Relaxed structures: P63/mmc Tm(0001) on P63/mmc Hf2S(0001)

12 cells of Tm(0001) on 13 of Hf2S(0001), with [01-10] along [7-5-20]; the film is strained by −1.3% and −1.3% in the plane and +1.1% along its normal. The learned potential PET-MAD placed the film on the substrate, for up to three pairs of terminations. DFT then relaxed up to 6 Å on each side of the interface, with the rest of the substrate held and the rest of the film rigid, and the same atoms of each slab alone.

The interface (Hf52S26Tm60), relaxed in r2SCAN+rVV10:
138
Lattice="-3.3658 11.6593 0 -8.4144 -8.7445 0 0 0 38.4" pbc="T T F"
Hf -8.414 -4.857 7.433
Hf -5.048 -4.857 7.433
Hf -10.097 -1.943 7.433
Hf -6.731 -1.943 7.433
Hf -3.365 -1.942 7.433
Hf -8.414 0.972 7.433
Hf -5.048 0.972 7.433
Hf -1.683 0.972 7.433
Hf -10.097 3.887 7.433
Hf -6.731 3.887 7.433
Hf -3.365 3.887 7.433
Hf -5.048 6.802 7.433
Hf -3.366 9.717 7.433
Hf -8.412 -6.802 9.737
Hf -6.729 -3.887 9.737
Hf -8.412 -0.972 9.737
Hf -5.046 -0.972 9.737
Hf -1.68 -0.972 9.737
Hf -10.095 1.942 9.737
Hf -6.729 1.942 9.737
Hf -3.363 1.942 9.737
Hf -8.412 4.857 9.737
Hf -5.046 4.857 9.737
Hf -1.68 4.857 9.737
Hf -6.729 7.772 9.737
Hf -3.363 7.772 9.737
S -6.732 -5.832 11.503
S -8.415 -2.917 11.503
S -5.049 -2.917 11.503
S -10.098 -0.002 11.503
S -6.732 -0.002 11.503
S -3.366 -0.002 11.503
S -8.415 2.913 11.503
S -5.049 2.913 11.503
S -1.683 2.913 11.503
S -6.732 5.828 11.503
S -3.366 5.828 11.503
S -5.049 8.743 11.503
S -3.366 11.657 11.503
Hf -8.415 -6.826 13.271
Hf -6.751 -3.889 13.283
Hf -8.394 -0.96 13.283
Hf -5.042 -0.966 13.309
Hf -1.672 -0.992 13.296
Hf -10.074 1.949 13.274
Hf -3.361 1.944 13.282
Hf -6.719 1.971 13.278
Hf -8.431 4.871 13.272
Hf -5.063 4.883 13.269
Hf -1.686 4.855 13.266
Hf -6.753 7.784 13.294
Hf -3.352 7.777 13.276
Hf -8.465 -4.927 15.598
Hf -5.104 -4.847 15.636
Hf -10.052 -1.944 15.602
Hf -1.699 0.94 15.626
Hf -8.352 1.005 15.62
Hf -5.063 1.014 15.645
Hf -10.092 3.883 15.625
Hf -3.415 3.923 15.596
Hf -6.766 3.972 15.61
Hf -5.055 6.875 15.616
Hf -3.275 9.72 15.625
Hf -6.724 -1.976 15.652
Hf -3.344 -1.923 15.679
S -3.365 5.906 17.192
S -8.428 -3.069 17.267
S -9.908 -0.017 17.322
S -6.721 -0.031 17.323
S -11.738 2.914 17.313
S -1.818 2.877 17.253
S -5.164 3.04 17.29
S -6.758 5.959 17.322
S -6.83 -5.888 17.39
S -5.009 -2.953 17.37
S -3.424 0.058 17.377
S -8.379 2.982 17.397
S -4.895 8.863 17.363
Tm -5.113 -1.069 19.243
Tm -1.672 -0.405 19.32
Tm -3.789 2.136 19.268
Tm -10.148 3.744 19.334
Tm -6.65 4.317 19.344
Tm -9.005 -5.286 19.432
Tm -5.827 -4.52 19.428
Tm -7.839 1.202 19.378
Tm -6.058 7.787 19.383
Tm -2.817 8.922 19.517
Tm -8.525 -1.955 19.559
Tm -3.363 5.495 19.706
Tm -8.713 -7.489 22.082
Tm -3.637 0.255 22.139
Tm -9.602 1.744 22.125
Tm -6.115 2.638 22.117
Tm -8.669 5.113 22.091
Tm -7.817 -4.055 22.205
Tm -4.502 -3.074 22.158
Tm -7.011 -0.663 22.173
Tm -2.76 3.619 22.223
Tm -5.391 6.067 22.196
Tm -4.561 9.471 22.197
Tm -10.392 -1.648 22.262
Tm -9.274 -5.555 24.916
Tm -5.909 -4.583 24.916
Tm -8.433 -2.154 24.916
Tm -5.067 -1.182 24.916
Tm -1.702 -0.211 24.916
Tm -10.957 0.275 24.916
Tm -7.592 1.247 24.916
Tm -4.226 2.218 24.916
Tm -10.116 3.676 24.916
Tm -6.75 4.647 24.916
Tm -3.385 5.619 24.916
Tm -5.909 8.048 24.916
Tm -8.715 -7.504 27.848
Tm -7.873 -4.104 27.848
Tm -4.508 -3.132 27.848
Tm -10.398 -1.675 27.848
Tm -7.032 -0.703 27.848
Tm -3.666 0.269 27.848
Tm -9.556 1.726 27.848
Tm -6.19 2.698 27.848
Tm -2.825 3.669 27.848
Tm -8.715 5.127 27.848
Tm -5.349 6.098 27.848
Tm -4.508 9.499 27.848
Tm -9.273 -5.569 30.661
Tm -5.907 -4.597 30.661
Tm -8.432 -2.168 30.661
Tm -5.066 -1.197 30.661
Tm -1.7 -0.225 30.661
Tm -10.956 0.261 30.661
Tm -7.59 1.232 30.661
Tm -4.225 2.204 30.661
Tm -10.115 3.661 30.661
Tm -6.749 4.633 30.661
Tm -3.383 5.605 30.661
Tm -5.907 8.034 30.661

The strained slab of P63/mmc Tm(0001) alone (Tm60), relaxed in r2SCAN+rVV10:
60
Lattice="-3.3658 11.6593 0 -8.4144 -8.7445 0 0 0 25.6" pbc="T T F"
Tm -9.255 -5.483 7.322
Tm -5.891 -4.506 7.312
Tm -8.414 -2.078 7.302
Tm -5.05 -1.106 7.308
Tm -1.681 -0.138 7.326
Tm -10.938 0.348 7.307
Tm -7.573 1.322 7.318
Tm -4.206 2.292 7.288
Tm -10.097 3.749 7.294
Tm -6.732 4.723 7.301
Tm -3.368 5.69 7.344
Tm -5.891 8.121 7.308
Tm -8.705 -7.422 10.044
Tm -7.867 -4.018 10.041
Tm -4.502 -3.046 10.04
Tm -10.39 -1.591 10.043
Tm -7.025 -0.617 10.041
Tm -3.66 0.353 10.037
Tm -9.549 1.811 10.038
Tm -6.183 2.783 10.034
Tm -2.818 3.749 10.045
Tm -8.709 5.211 10.034
Tm -5.346 6.182 10.046
Tm -4.501 9.581 10.041
Tm -9.272 -5.474 12.823
Tm -5.907 -4.503 12.823
Tm -8.431 -2.074 12.823
Tm -5.065 -1.102 12.823
Tm -1.699 -0.13 12.823
Tm -10.955 0.356 12.823
Tm -7.59 1.327 12.823
Tm -4.224 2.299 12.823
Tm -10.114 3.756 12.823
Tm -6.748 4.728 12.823
Tm -3.382 5.699 12.823
Tm -5.907 8.128 12.823
Tm -8.713 -7.424 15.754
Tm -7.871 -4.023 15.754
Tm -4.505 -3.052 15.754
Tm -10.396 -1.594 15.754
Tm -7.03 -0.623 15.754
Tm -3.664 0.349 15.754
Tm -9.554 1.806 15.754
Tm -6.188 2.778 15.754
Tm -2.823 3.75 15.754
Tm -8.713 5.207 15.754
Tm -5.347 6.179 15.754
Tm -4.505 9.579 15.754
Tm -9.271 -5.488 18.567
Tm -5.905 -4.517 18.567
Tm -8.43 -2.088 18.567
Tm -5.064 -1.116 18.567
Tm -1.698 -0.144 18.567
Tm -10.954 0.341 18.567
Tm -7.588 1.313 18.567
Tm -4.223 2.285 18.567
Tm -10.113 3.742 18.567
Tm -6.747 4.714 18.567
Tm -3.381 5.685 18.567
Tm -5.905 8.114 18.567

The interface (Hf52S26Tm60), relaxed in r2SCAN+rVV10:
138
Lattice="-3.3658 11.6593 0 -8.4144 -8.7445 0 0 0 38.4" pbc="T T F"
S -6.734 -5.834 7.028
S -8.416 -2.919 7.028
S -5.051 -2.919 7.028
S -10.099 -0.004 7.028
S -6.734 -0.004 7.028
S -3.368 -0.004 7.028
S -8.416 2.911 7.028
S -5.051 2.911 7.028
S -1.685 2.911 7.028
S -6.734 5.826 7.028
S -3.368 5.826 7.028
S -5.051 8.741 7.028
S -3.368 11.655 7.028
Hf -8.414 -6.804 8.562
Hf -6.731 -3.889 8.562
Hf -8.414 -0.974 8.562
Hf -5.048 -0.974 8.562
Hf -1.682 -0.974 8.562
Hf -10.097 1.94 8.562
Hf -6.731 1.94 8.562
Hf -3.365 1.94 8.562
Hf -8.414 4.855 8.562
Hf -5.048 4.855 8.562
Hf -1.682 4.855 8.562
Hf -6.731 7.77 8.562
Hf -3.365 7.77 8.562
Hf -8.415 -4.858 10.972
Hf -5.049 -4.858 10.972
Hf -10.097 -1.944 10.972
Hf -6.732 -1.944 10.972
Hf -3.366 -1.944 10.972
Hf -8.415 0.971 10.972
Hf -5.049 0.971 10.972
Hf -1.683 0.971 10.972
Hf -10.097 3.886 10.972
Hf -6.732 3.886 10.972
Hf -3.366 3.886 10.972
Hf -5.049 6.801 10.972
Hf -3.366 9.716 10.972
S -6.734 -5.824 12.73
S -8.416 -2.915 12.727
S -5.04 -2.917 12.732
S -10.1 0.013 12.732
S -6.739 0.001 12.731
S -3.368 -0.01 12.732
S -0.008 0.005 12.733
S -8.422 2.926 12.734
S -5.055 2.907 12.732
S -1.692 2.906 12.732
S -6.721 5.83 12.733
S -3.363 5.827 12.729
S -5.041 8.747 12.733
Hf -8.435 -4.858 14.482
Hf -5.031 -4.867 14.486
Hf -6.724 -1.958 14.482
Hf -3.347 -1.96 14.493
Hf -10.088 -1.925 14.479
Hf -5.058 0.945 14.483
Hf -8.418 0.999 14.488
Hf -1.704 0.957 14.493
Hf -10.123 3.912 14.488
Hf -6.731 3.887 14.485
Hf -3.382 3.876 14.485
Hf -5.017 6.805 14.487
Hf -3.363 9.739 14.492
Hf -6.745 -3.95 16.807
Hf -5.028 -1.05 16.844
Hf -8.352 -0.942 16.811
Hf -1.731 4.908 16.81
Hf -8.51 -6.771 16.86
Hf -1.682 -0.987 16.923
Hf -6.686 1.945 16.867
Hf -3.43 1.931 16.863
Hf -10.08 2.014 16.873
Hf -8.432 4.818 16.858
Hf -5.073 4.877 16.869
Hf -6.688 7.701 16.867
Hf -3.298 7.823 16.857
Tm -3.162 -2.386 19.649
Tm -7.153 -6.939 19.672
Tm -5.67 0.05 19.69
Tm -2.142 0.899 19.651
Tm -8.176 2.325 19.677
Tm -4.775 3.297 19.677
Tm -7.278 5.761 19.678
Tm -4.051 6.63 19.666
Tm -3.161 10.022 19.651
Tm -6.443 -3.412 19.814
Tm -9.093 -1.112 19.789
Tm -1.348 4.213 19.784
Tm -1.695 -1.06 22.446
Tm -5.892 -5.445 22.495
Tm -8.429 -3.012 22.509
Tm -5.065 -1.98 22.483
Tm -7.59 0.39 22.487
Tm -4.172 1.389 22.462
Tm -0.801 2.317 22.477
Tm -10.113 2.77 22.462
Tm -6.747 3.787 22.47
Tm -3.39 4.769 22.488
Tm -5.947 7.229 22.466
Tm -2.586 8.132 22.474
Tm -7.319 -6.892 25.228
Tm -6.477 -3.492 25.228
Tm -3.111 -2.52 25.228
Tm -9.002 -1.063 25.228
Tm -5.636 -0.091 25.228
Tm -2.27 0.881 25.228
Tm -8.16 2.338 25.228
Tm -4.794 3.31 25.228
Tm -1.429 4.281 25.228
Tm -7.319 5.739 25.228
Tm -3.953 6.71 25.228
Tm -3.111 10.111 25.228
Tm -5.918 -5.441 28.159
Tm -8.442 -3.012 28.159
Tm -5.076 -2.041 28.159
Tm -1.71 -1.069 28.159
Tm -7.6 0.388 28.159
Tm -4.235 1.36 28.159
Tm -0.869 2.332 28.159
Tm -10.125 2.817 28.159
Tm -6.759 3.789 28.159
Tm -3.393 4.761 28.159
Tm -5.918 7.19 28.159
Tm -2.552 8.161 28.159
Tm -7.317 -6.906 30.972
Tm -6.476 -3.506 30.972
Tm -3.11 -2.534 30.972
Tm -9 -1.077 30.972
Tm -5.635 -0.105 30.972
Tm -2.269 0.867 30.972
Tm -8.159 2.324 30.972
Tm -4.793 3.296 30.972
Tm -1.427 4.267 30.972
Tm -7.317 5.725 30.972
Tm -3.952 6.696 30.972
Tm -3.11 10.097 30.972
